Relaxed structures: amorphous As27Ge18Te45.6S9.3

A learned potential made each cell by melting and quenching, and set its density. DFT then relaxed only the atoms.

A cell of the glass (As22Ge15S7Te37), relaxed in r2SCAN-D3:
81
Lattice="13.7427 0 0 0 13.7427 0 0 0 13.7427" pbc="T T T"
As 3.884 2.474 0.314
Te 5.295 4.67 0.277
As 6.169 1.583 0.724
Te 10.788 13.485 0.741
Te 7.074 7.566 0.906
As 0.51 10.717 0.859
As 11.301 2.597 1.172
Te 9.069 3.922 1.347
As 10.028 6.56 1.329
Te 10.538 9.65 1.335
Te 12.693 6.23 1.399
As 7.898 9.956 1.486
Te 2.483 12.383 1.531
Te 5.791 13.247 2.288
Ge 1.262 0.985 3.326
Te 3.265 2.895 3.293
Te 11.593 13.212 3.497
As 11.064 2.036 3.558
As 9.919 6.776 3.887
As 10.527 9.212 3.993
As 8.066 9.799 4.086
Ge 2.612 11.708 4.112
As 6.834 0.848 4.277
Te 13.29 3.111 4.38
Te 7.313 7.338 4.39
Te 0.954 9.776 4.702
Te 5.032 10.821 4.698
As 1.565 5.733 4.872
Te 3.059 7.92 4.998
Ge 5.055 2.356 5.078
S 6.197 4.314 5.103
Te 12.937 6.941 5.191
S 2.02 13.556 5.204
Te 9.602 3.702 5.883
Ge 6.355 12.786 5.88
Te 8.741 11.867 6.405
As 12.046 3.25 6.785
Te 12.086 0.536 6.852
As 9.951 7.671 7.045
As 6.051 5.39 7.088
Te 2.304 5.223 7.35
Ge 4.37 2.03 7.459
Te 11.957 11.049 7.528
Ge 9.413 0.536 7.632
Te 1.806 2.511 7.687
As 12.186 6.795 7.733
Te 5.949 8.774 7.943
Te 8.673 5.285 8.072
Te 5.157 13.376 8.11
Te 13.361 8.932 8.762
As 7.578 2.694 8.911
As 5.392 3.777 8.879
As 7.611 10.476 9.131
Te 1.577 11.982 9.076
Te 3.557 8.506 9.313
Te 9.596 8.8 9.401
Te 11.512 3.109 9.849
As 0.022 0.188 9.932
Ge 11.831 12.327 9.86
S 9.719 13.314 9.866
Te 0.689 6.769 10.834
Ge 2.305 4.537 10.916
S 6.599 6.692 11.03
Te 4.073 1.695 11.404
Te 10.598 5.272 11.355
Ge 10.314 1.259 11.459
Te 7.917 2.654 11.526
S 4.392 11.677 11.525
Ge 4.829 7.961 11.597
Ge 2.186 11.728 11.587
S 11.792 11.018 11.706
Te 7.602 10.381 11.992
As 6.301 0.575 12.16
Ge 8.316 7.693 12.187
As 0.895 0.006 12.271
Ge 12.93 5.527 12.616
Te 0.587 3.364 12.739
S 1.47 9.887 12.755
Te 3.219 6.204 12.922
Ge 5.109 10.077 13.08
Ge 12.888 12.307 13.194

A cell of the glass (As22Ge15S8Te37), relaxed in r2SCAN-D3:
82
Lattice="13.7933 0 0 0 13.7933 0 0 0 13.7933" pbc="T T T"
As 2.094 11.602 0.038
Ge 13.24 4.568 0.054
Te 7.177 0.806 0.298
Te 13.352 11.992 0.532
Te 5.062 5.879 0.597
As 8.788 6.502 0.581
Te 11.376 7.116 0.574
Te 8.738 3.912 0.739
As 6.145 8.413 0.93
Te 8.454 10.654 1.124
Te 2.075 9.623 1.785
As 5.512 1.373 2.1
Te 11.867 3.334 2.186
Ge 4.594 9.601 2.539
Te 1.855 4.958 2.631
Ge 11.804 5.96 2.873
As 8.202 7.124 2.942
Te 5.114 12.281 2.888
As 9.621 9.131 2.956
As 7.715 12.239 3.138
Ge 0.283 3.167 3.722
Te 0.302 6.933 3.693
Ge 0.407 13.055 3.721
As 7.221 2.065 3.792
S 1.549 1.384 3.855
Te 5.793 4.291 4.283
Te 11.59 0.054 4.46
S 12.696 10.081 4.593
Ge 8.17 10.27 4.61
Te 9.998 6.295 4.694
Te 4.495 8.128 4.712
S 12.968 3.769 5.597
Te 6.5 0.395 5.691
Ge 11.408 11.621 5.651
Te 2.269 12.017 5.711
Ge 3.946 2.875 6.064
As 6.393 9.256 6.105
Ge 0.334 10.521 6.31
S 9.389 10.981 6.381
Te 2.755 5.317 6.455
Ge 7.133 4.639 6.577
Te 7.723 7.193 7.106
Ge 0.709 3.967 7.236
Te 9.379 3.239 7.431
Te 1.499 1.444 7.506
S 12.631 11.69 7.535
As 8.147 0.945 7.729
Te 0.76 8.428 7.793
Te 11.836 8.49 8.233
Te 5.214 3.757 8.394
As 11.332 5.913 8.519
Te 11.456 1.558 8.628
As 4.766 0.163 8.707
Te 6.195 11.768 8.741
As 13.539 5.132 9.203
Te 4.342 8.043 9.384
As 6.57 1.742 9.481
Ge 1.711 1.047 10.096
As 12.825 3.039 10.257
S 3.458 13.477 10.493
As 3.251 5.993 10.638
Te 11.024 11.076 10.635
S 13.704 13.561 10.624
As 10.747 6.285 10.938
Te 8.482 9.297 10.927
S 8.611 5.609 10.973
Te 9.604 13.351 10.96
Ge 7.41 11.678 11.057
As 6.09 8.107 11.31
As 1.956 3.128 11.43
Te 1.874 10.529 11.412
Ge 8.972 3.392 11.833
As 5.368 5.281 11.828
Te 0.189 8.469 11.925
As 11.441 4.1 11.954
Te 4.445 2.781 12.169
Ge 13.16 0.226 12.75
Te 2.254 6.884 12.916
As 4.831 9.416 12.925
Te 5.737 12.004 13.067
Te 10.719 0.837 13.412
Te 1.032 2.063 13.659

A cell of the glass (As22Ge15S7Te37), relaxed in r2SCAN-D3:
81
Lattice="13.7427 0 0 0 13.7427 0 0 0 13.7427" pbc="T T T"
As 7.725 0.541 0.018
Te 1.806 4.453 0.211
As 13.438 8.386 0.155
Te 5.717 9.215 0.329
Ge 2.141 8.584 0.472
S 8.358 6.509 0.586
As 5.642 3.962 0.839
Te 11.366 4.415 0.999
Ge 4.181 1.984 1.302
As 3.979 5.727 1.403
Te 9.47 9.945 1.538
Te 9.606 0.866 1.824
Te 0.097 1.075 1.807
As 1.86 2.787 2.35
Te 13.615 11.392 2.754
S 0.139 6.217 2.944
Te 5.504 0.581 3.04
Te 3.011 8.817 2.988
Te 4.021 11.914 3.048
As 7.725 9.577 3.499
As 7.757 7.088 3.552
As 0.266 4.185 3.823
Te 10.313 6.817 4.102
As 1.664 12.792 4.154
Te 7.736 3.604 4.332
Ge 0.979 7.833 4.318
S 4.139 4.065 4.361
Te 12.773 9.569 4.574
S 9.359 10.284 4.91
Ge 2.162 4.344 5.414
As 3.522 0.93 5.679
Ge 9.555 4.924 5.653
Te 6.335 7.199 5.731
As 5.762 4.383 5.942
Te 9.426 1.026 6.03
Te 11.334 3.083 5.99
S 1.424 11.633 6.106
Te 2.147 6.746 6.51
As 4.761 10.541 6.459
Te 11.442 12.875 6.531
As 6.873 11.785 6.655
Te 1.514 2.256 6.891
Ge 3.325 12.53 6.947
Te 5.691 1.549 7.014
As 8.469 9.892 6.954
S 12.379 6.597 7.782
Te 8.695 6.152 7.883
Te 10.359 11.2 8.341
Ge 0.516 5.414 8.425
Te 4.168 4.953 8.67
Te 4.523 9.268 8.75
Ge 3.679 2.139 9.031
Te 6.662 12.551 9.145
Ge 6.879 3.883 9.15
Ge 10.93 5.707 9.228
Te 0.321 13.148 9.204
Te 3.135 12.918 9.538
Te 9.269 2.105 10.127
Te 11.751 3.329 10.13
As 6.646 10.068 10.087
S 1.73 2.885 10.636
Te 1.442 6.928 10.559
Te 5.754 1.921 10.969
Ge 2.953 4.741 11.137
Te 6.98 5.763 11.085
Te 10.943 7.375 11.345
As 13.086 0.39 11.402
As 13.697 9.946 11.945
As 5.819 11.256 12.142
Ge 5.261 4.167 12.186
Te 8.306 12.108 12.344
Ge 13.196 6.195 12.533
Ge 1.069 1.84 12.728
As 8.789 2.567 12.687
Te 2.395 10.67 12.675
Ge 9.621 5.286 12.763
Te 12.283 12.043 12.829
As 4.023 7.251 13.199
Te 3.199 0.342 13.341
As 8.307 8.513 13.402
As 11.027 2.056 13.672

A cell of the glass (As22Ge15S8Te38), relaxed in r2SCAN-D3:
83
Lattice="13.8596 0 0 0 13.8596 0 0 0 13.8596" pbc="T T T"
Te 9.939 7.481 0.267
Ge 5.24 12.941 0.257
Ge 13.027 11.856 0.903
Te 5.245 1.549 1.046
As 12.731 4.538 1.12
As 4.166 4.927 1.115
Ge 1.282 1.001 1.237
S 0.92 10.511 1.455
As 0.11 6.614 1.604
Te 8.759 4.23 1.855
Te 4.814 10.956 1.852
Te 5.662 6.885 2.127
Te 11.857 8.122 2.063
As 8.618 1.638 2.362
Te 9.364 11.034 2.451
Ge 2.438 11.547 2.709
Te 0.401 3.093 2.769
Ge 11.523 12.43 2.854
As 2.478 4.904 3.014
S 2.069 13.746 3.008
Te 11.19 1.169 3.098
Te 7.009 5.182 3.89
Te 3.86 3.209 4.424
As 7.383 1.816 4.491
Te 6.674 13.171 4.458
Te 7.06 9.039 4.648
As 1.636 8.167 4.866
As 9.42 10.241 4.916
Te 12.652 11.605 5.027
Te 2.784 10.637 5.109
Te 0.003 5.484 5.217
Te 3.884 7.014 5.548
Te 10.344 3.87 5.645
Ge 8.451 6.894 5.594
S 0.246 1.313 6.12
Te 11.918 7.24 6.134
As 8.472 12.248 6.125
As 9.241 1.57 6.173
Ge 12.071 0.177 6.252
As 2.307 3.561 6.556
Ge 0.29 8.222 6.958
As 6.684 10.887 7.111
As 1.597 13.705 7.06
Te 3.911 1.435 7.222
S 7.103 6.005 7.373
As 3.546 5.501 7.643
Ge 9.861 4.513 8.243
As 4.042 9.267 8.428
Te 8.919 9.432 8.386
Te 8.189 2.343 8.472
Te 0.076 10.308 8.578
Te 1.318 6.417 8.75
Te 12.347 13.382 8.944
Ge 7.382 7.401 9.065
Te 6.408 12.585 9.105
As 3.919 11.578 9.195
Te 12.049 3.027 9.415
As 1.012 0.069 9.472
Te 1.18 2.704 9.688
Ge 1.975 8.94 9.687
Te 4.031 1.958 9.907
Te 9.291 12.408 10.039
Ge 5.286 8.028 10.201
Te 12.385 7.172 10.624
Ge 10.049 8.344 10.63
S 8.566 6.646 10.854
Te 4.166 5.866 11.301
Ge 12.108 4.66 11.406
As 8.193 0.455 11.507
Ge 4.005 10.925 11.525
S 2.176 9.591 11.846
Te 6.191 9.601 12.042
S 3.66 12.877 12.532
Te 9.858 3.925 12.647
Te 12.456 10.416 12.592
Te 10.397 1.234 12.71
As 9.934 9.781 12.713
As 0.232 4.249 12.915
As 0.85 6.655 13.071
Te 7.692 12.549 13.434
Te 2.978 2.272 13.514
As 3.303 6.832 13.593
S 13.769 13.76 13.74
